Relaxed structures from a DFT study of interstitial H at the metastable form of the coincidence interface of Al-terminated θ-CuAl2(001) with N-terminated WC-type TaN(0001)

They can include metastable forms and reference structures, such as a clean host or a free molecule. Learned potentials proposed many of the starting structures, and made any amorphous part.

A slab (Al70Cu35HN60Ta45), relaxed in r2SCAN with the first 48 atoms held:
211
Lattice="6.0007 6.0007 0 -12.0015 6.0007 0 0 0 35.68" pbc="T T F"
Ta 0.406 1.334 13.439
Ta 2.379 3.336 13.401
Ta -6.038 5.78 13.444
Ta -8.828 6.54 13.379
Ta -4.007 7.711 13.428
Ta -4.772 10.523 13.443
Ta -2.414 2.139 13.466
Ta -5.202 2.934 13.484
Ta -0.398 4.147 13.478
Ta -3.206 4.921 13.535
Ta 4.409 5.306 13.467
Ta 1.585 6.112 13.48
Ta -1.187 6.921 13.515
Ta -6.847 8.548 13.485
Ta -2.041 9.744 13.464
N 0.813 2.938 14.83
N -1.954 3.702 14.824
N -4.922 4.561 14.791
N -7.68 5.395 14.809
N 0.007 5.747 14.82
N -10.389 6.131 14.807
N -2.795 6.582 14.825
N -5.625 7.399 14.766
N 2.019 7.687 14.844
N -8.499 8.133 14.788
N -3.623 9.255 14.849
N -1.195 0.928 14.883
N 2.797 4.888 14.87
N -6.329 10.164 14.871
N -0.79 8.56 15.039
Al -6.528 4.344 15.823
Al -5.279 8.895 15.844
Al -0.747 2.615 15.869
Al 3.145 6.457 15.865
Al -8.827 6.557 15.943
Al -2.45 8.074 15.897
Al -5.905 11.74 15.856
Al 2.391 3.307 15.981
Cu -4.434 6.116 15.994
Al 0.831 8.003 16.276
Cu -2.296 4.646 16.617
Al 0.194 5.395 16.667
Al -6.345 6.666 17.546
Al -4.558 4.31 17.619
Cu -1.106 0.701 17.705
Cu -2.805 2.608 17.842
Cu -3.472 9.281 17.811
Cu -8.476 8.254 17.87
N -1.285 1.008 6.515
N 0.716 3.008 6.51
N -2.081 3.806 6.535
N -4.876 4.602 6.535
N 2.718 5.011 6.513
N -7.678 5.402 6.508
N -0.08 5.806 6.534
N -10.485 6.207 6.499
N -2.877 6.602 6.536
N -5.68 7.405 6.512
N 1.92 7.806 6.534
N -8.482 8.209 6.498
N -0.876 8.601 6.533
N -3.679 9.405 6.512
N -6.485 10.209 6.506
Ta 0.368 1.355 7.565
Ta -2.43 2.154 7.592
Ta -5.227 2.951 7.6
Ta 2.369 3.357 7.561
Ta -0.429 4.154 7.59
Ta -3.226 4.951 7.605
Ta 4.369 5.357 7.573
Ta -6.029 5.753 7.578
Ta 1.571 6.155 7.591
Ta -8.831 6.555 7.553
Ta -1.226 6.951 7.603
Ta -4.029 7.754 7.579
Ta -6.83 8.556 7.566
Ta -2.028 9.753 7.578
Ta -4.831 10.555 7.564
N -1.212 0.933 9.141
N 0.786 2.935 9.135
N 2.791 4.938 9.14
N -7.603 5.324 9.136
N -10.412 6.129 9.124
N -5.606 7.33 9.14
N -8.407 8.135 9.125
N -3.603 9.326 9.14
N -6.409 10.132 9.134
N -2.01 3.733 9.162
N -4.803 4.528 9.163
N -0.008 5.734 9.162
N -2.801 6.525 9.165
N 1.991 7.733 9.161
N -0.803 8.526 9.162
Ta 0.388 1.331 10.542
Ta 2.391 3.334 10.535
Ta -8.81 6.53 10.525
Ta -6.809 8.534 10.547
Ta -4.809 10.529 10.542
Ta -2.409 2.132 10.571
Ta -5.208 2.931 10.581
Ta -0.411 4.133 10.568
Ta -3.208 4.929 10.588
Ta 4.394 5.333 10.555
Ta -6.007 5.731 10.555
Ta 1.593 6.134 10.57
Ta -1.205 6.93 10.585
Ta -4.005 7.725 10.554
Ta -2.004 9.727 10.557
N -1.21 0.93 11.994
N 0.785 2.931 11.978
N -2.016 3.737 12.025
N -4.814 4.538 12.026
N 2.799 4.939 11.992
N -7.615 5.332 11.98
N -0.01 5.74 12.019
N -10.423 6.135 11.968
N -2.799 6.518 12.026
N -5.626 7.349 11.982
N 1.987 7.739 12.019
N -8.414 8.142 11.964
N -0.809 8.538 12.023
N -3.607 9.33 11.986
N -6.409 10.135 11.997
Cu 1.287 1.324 17.727
Cu 2.138 6.444 18.114
Cu -0.423 3.429 18.167
Cu -6.978 3.895 18.203
Cu -3.822 6.721 18.243
Cu -6.106 9.154 18.194
Al -8.825 5.566 18.488
Al 3.829 4.661 18.919
Al -2.373 4.791 19.223
Al -1.713 7.676 19.193
Al -5.547 11.488 19.326
Al 0.262 5.675 19.547
Al 1.674 2.998 19.631
Al -1.597 1.492 19.823
Al -4.398 2.542 19.757
Al -5.605 5.462 19.801
Al -7.337 7.486 19.892
Al -4.412 8.617 19.912
Cu -9.629 6.672 20.498
Cu -0.615 3.599 20.627
Cu -6.551 3.351 20.659
Cu 2.379 6.342 20.689
Cu -3.543 6.443 20.735
Cu -6.535 9.603 20.698
Al -7.65 5.444 21.706
Al 0.359 1.47 21.798
Al 4.424 5.516 21.922
Al -1.556 5.556 21.933
Al -2.598 8.523 21.921
Al -4.507 10.51 21.894
Al -2.701 2.477 22.027
Al -4.497 4.371 21.977
Al 1.386 4.475 22.025
Al -5.661 7.393 22.024
Al 0.38 7.401 22.012
Al -8.704 8.627 21.979
Cu -0.656 3.514 23.041
Cu -6.592 3.49 23.101
Cu -9.589 6.507 23.074
Cu -3.599 6.491 23.153
Cu -6.618 9.493 23.168
Cu 2.383 6.409 23.267
Al 1.338 2.497 24.119
Al -8.599 4.489 24.083
Al -7.504 7.381 24.131
Al -5.69 11.583 24.062
Al -1.581 1.529 24.244
Al -5.596 5.454 24.205
Al -2.649 4.457 24.288
Al 0.206 5.539 24.319
Al -1.65 7.54 24.277
Al -4.579 8.598 24.263
Al -4.646 2.543 24.353
Al 3.39 4.292 24.44
Cu -0.559 3.5 25.541
Cu -6.684 3.572 25.637
Cu -3.709 6.572 25.622
Al -9.442 6.43 25.848
Al 2.339 6.407 25.767
Cu 0.168 1.097 25.958
Cu -2.834 2.726 26.174
Cu 1.745 2.934 26.546
Al -6.475 6.25 26.548
Al -3.075 9.509 26.477
Al -7.771 8.583 26.563
Cu -1.541 7.441 26.729
Cu -5.279 8.477 26.704
Al -6.184 10.769 26.7
Al -4.609 4.418 26.841
Al -2.036 5.024 27.01
Cu 0.439 5.309 26.973
Cu 0.875 7.983 27.005
Cu 3.289 4.712 27.196
Al -1.652 0.841 27.7
Al -0.297 3.082 28.044
Al -3.73 7.077 28.071
Al -10.927 6.664 28.272
Al -0.933 9.289 28.285
Al -8.384 5.716 28.398
Al -3.187 2.826 28.692
Al 1.941 6.281 28.668
Al -4.526 9.891 28.76
Al -6.471 7.836 28.898
Al -9.165 8.619 28.878
Al -0.762 6.543 28.964
Al -5.6 5.354 29.257
Al -2.939 5.173 29.744
H 2.591 3.314 30.291

A slab (Al70Cu35HN60Ta45), relaxed in r2SCAN with the first 48 atoms held:
211
Lattice="6.0007 6.0007 0 -12.0015 6.0007 0 0 0 35.68" pbc="T T F"
Ta 0.406 1.334 13.439
Ta 2.379 3.336 13.401
Ta -6.038 5.78 13.444
Ta -8.828 6.54 13.379
Ta -4.007 7.711 13.428
Ta -4.772 10.523 13.443
Ta -2.414 2.139 13.466
Ta -5.202 2.934 13.484
Ta -0.398 4.147 13.478
Ta -3.206 4.921 13.535
Ta 4.409 5.306 13.467
Ta 1.585 6.112 13.48
Ta -1.187 6.921 13.515
Ta -6.847 8.548 13.485
Ta -2.041 9.744 13.464
N 0.813 2.938 14.83
N -1.954 3.702 14.824
N -4.922 4.561 14.791
N -7.68 5.395 14.809
N 0.007 5.747 14.82
N -10.389 6.131 14.807
N -2.795 6.582 14.825
N -5.625 7.399 14.766
N 2.019 7.687 14.844
N -8.499 8.133 14.788
N -3.623 9.255 14.849
N -1.195 0.928 14.883
N 2.797 4.888 14.87
N -6.329 10.164 14.871
N -0.79 8.56 15.039
Al -6.528 4.344 15.823
Al -5.279 8.895 15.844
Al -0.747 2.615 15.869
Al 3.145 6.457 15.865
Al -8.827 6.557 15.943
Al -2.45 8.074 15.897
Al -5.905 11.74 15.856
Al 2.391 3.307 15.981
Cu -4.434 6.116 15.994
Al 0.831 8.003 16.276
Cu -2.296 4.646 16.617
Al 0.194 5.395 16.667
Al -6.345 6.666 17.546
Al -4.558 4.31 17.619
Cu -1.106 0.701 17.705
Cu -2.805 2.608 17.842
Cu -3.472 9.281 17.811
Cu -8.476 8.254 17.87
N -1.285 1.008 6.515
N 0.716 3.008 6.51
N -2.081 3.806 6.535
N -4.876 4.602 6.535
N 2.718 5.01 6.513
N -7.678 5.402 6.508
N -0.08 5.806 6.534
N -10.485 6.207 6.499
N -2.877 6.602 6.536
N -5.68 7.405 6.512
N 1.92 7.806 6.533
N -8.482 8.209 6.498
N -0.876 8.601 6.533
N -3.679 9.405 6.512
N -6.485 10.209 6.506
Ta 0.368 1.355 7.564
Ta -2.43 2.154 7.592
Ta -5.227 2.951 7.6
Ta 2.369 3.357 7.561
Ta -0.429 4.154 7.589
Ta -3.226 4.951 7.605
Ta 4.369 5.357 7.573
Ta -6.029 5.753 7.578
Ta 1.571 6.155 7.591
Ta -8.831 6.555 7.553
Ta -1.226 6.951 7.602
Ta -4.029 7.754 7.579
Ta -6.83 8.556 7.566
Ta -2.028 9.753 7.578
Ta -4.831 10.555 7.564
N -1.212 0.933 9.141
N 0.786 2.935 9.135
N 2.791 4.938 9.139
N -7.603 5.324 9.136
N -10.412 6.129 9.124
N -5.606 7.33 9.14
N -8.407 8.135 9.124
N -3.603 9.326 9.14
N -6.409 10.132 9.134
N -2.01 3.733 9.162
N -4.803 4.528 9.163
N -0.008 5.734 9.161
N -2.801 6.525 9.165
N 1.991 7.733 9.161
N -0.803 8.526 9.162
Ta 0.388 1.331 10.541
Ta 2.391 3.334 10.535
Ta -8.81 6.53 10.524
Ta -6.809 8.534 10.547
Ta -4.809 10.529 10.542
Ta -2.409 2.132 10.571
Ta -5.208 2.931 10.581
Ta -0.41 4.133 10.568
Ta -3.208 4.929 10.588
Ta 4.394 5.333 10.554
Ta -6.007 5.731 10.555
Ta 1.593 6.134 10.569
Ta -1.205 6.93 10.585
Ta -4.005 7.725 10.554
Ta -2.004 9.727 10.557
N -1.21 0.93 11.993
N 0.785 2.931 11.978
N -2.015 3.737 12.025
N -4.813 4.537 12.027
N 2.799 4.939 11.992
N -7.615 5.332 11.98
N -0.01 5.74 12.019
N -10.423 6.135 11.968
N -2.799 6.518 12.026
N -5.626 7.348 11.982
N 1.987 7.739 12.019
N -8.414 8.142 11.964
N -0.809 8.538 12.023
N -3.607 9.33 11.986
N -6.409 10.135 11.997
Cu 1.278 1.356 17.741
Cu 2.13 6.441 18.112
Cu -0.421 3.427 18.175
Cu -6.976 3.917 18.202
Cu -3.8 6.715 18.216
Cu -6.11 9.152 18.178
Al -8.822 5.575 18.49
Al 3.844 4.668 18.888
Al -2.363 4.757 19.23
Al -1.708 7.689 19.176
Al -5.525 11.469 19.28
Al 1.689 3.045 19.636
Al 0.253 5.697 19.569
Al -1.552 1.498 19.831
Al -4.364 2.527 19.764
Al -5.597 5.48 19.797
Al -7.336 7.49 19.885
Al -4.427 8.588 19.895
Cu -9.637 6.689 20.497
Cu -6.524 3.363 20.639
Cu -0.573 3.599 20.663
Cu 2.405 6.304 20.677
Cu -3.509 6.427 20.683
Cu -6.533 9.617 20.668
Al -7.662 5.444 21.716
Al 0.391 1.517 21.879
Al -1.524 5.542 21.935
Al 4.461 5.537 21.929
Al -2.583 8.536 21.866
Al -4.501 10.52 21.863
Al -2.661 2.489 22.015
Al -4.495 4.369 21.988
Al -5.676 7.353 21.978
Al 0.396 7.407 21.998
Al -8.666 8.643 21.99
Al 1.419 4.451 22.09
Cu -9.592 6.525 23.026
Cu -6.609 3.526 23.07
Cu -0.603 3.503 23.101
Cu -3.569 6.476 23.076
Cu -6.574 9.517 23.128
Cu 2.394 6.416 23.235
Al -4.533 8.573 24.059
Al -5.623 11.606 24.131
Al -1.54 1.503 24.213
Al -2.66 4.415 24.234
Al -8.602 4.59 24.173
Al -7.568 7.416 24.173
Al -1.599 7.518 24.207
Al -4.658 2.534 24.335
Al -5.589 5.538 24.295
Al 1.422 2.375 24.444
Al 3.466 4.27 24.426
Al 0.237 5.499 24.405
Cu -0.568 3.445 25.583
Cu -6.72 3.524 25.563
Cu -3.593 6.568 25.553
Al 2.432 6.389 25.694
Cu -5.75 7.698 26.124
Cu -0.119 1.002 26.214
Cu -2.855 2.715 26.195
Al -3.371 9.162 26.278
Al -9.915 5.926 26.352
Al -6.264 10.217 26.398
Al -7.217 5.715 26.515
Al -8.325 8.26 26.569
Cu -1.536 7.482 26.696
Al -4.667 4.505 26.761
Al -1.942 5.105 26.791
Cu 0.859 7.97 26.88
Cu 3.235 4.625 27.131
Cu 0.584 5.363 27.062
Cu 1.281 2.863 27.294
Al -1.144 2.791 28.095
Al -3.681 7.152 28.116
H 0.449 4.077 28.168
Al 2.761 6.906 28.278
Al -1.4 9.433 28.259
Al -6.333 8.151 28.553
Al -4.333 10.098 28.579
Al -11.161 6.803 28.728
Al -8.452 6.141 28.832
Al 4.919 4.949 28.939
Al -0.688 6.689 28.919
Al -5.729 5.522 29.062
Al -8.931 8.847 29.114
Al -4.92 2.905 29.248
Al -2.953 4.775 29.259
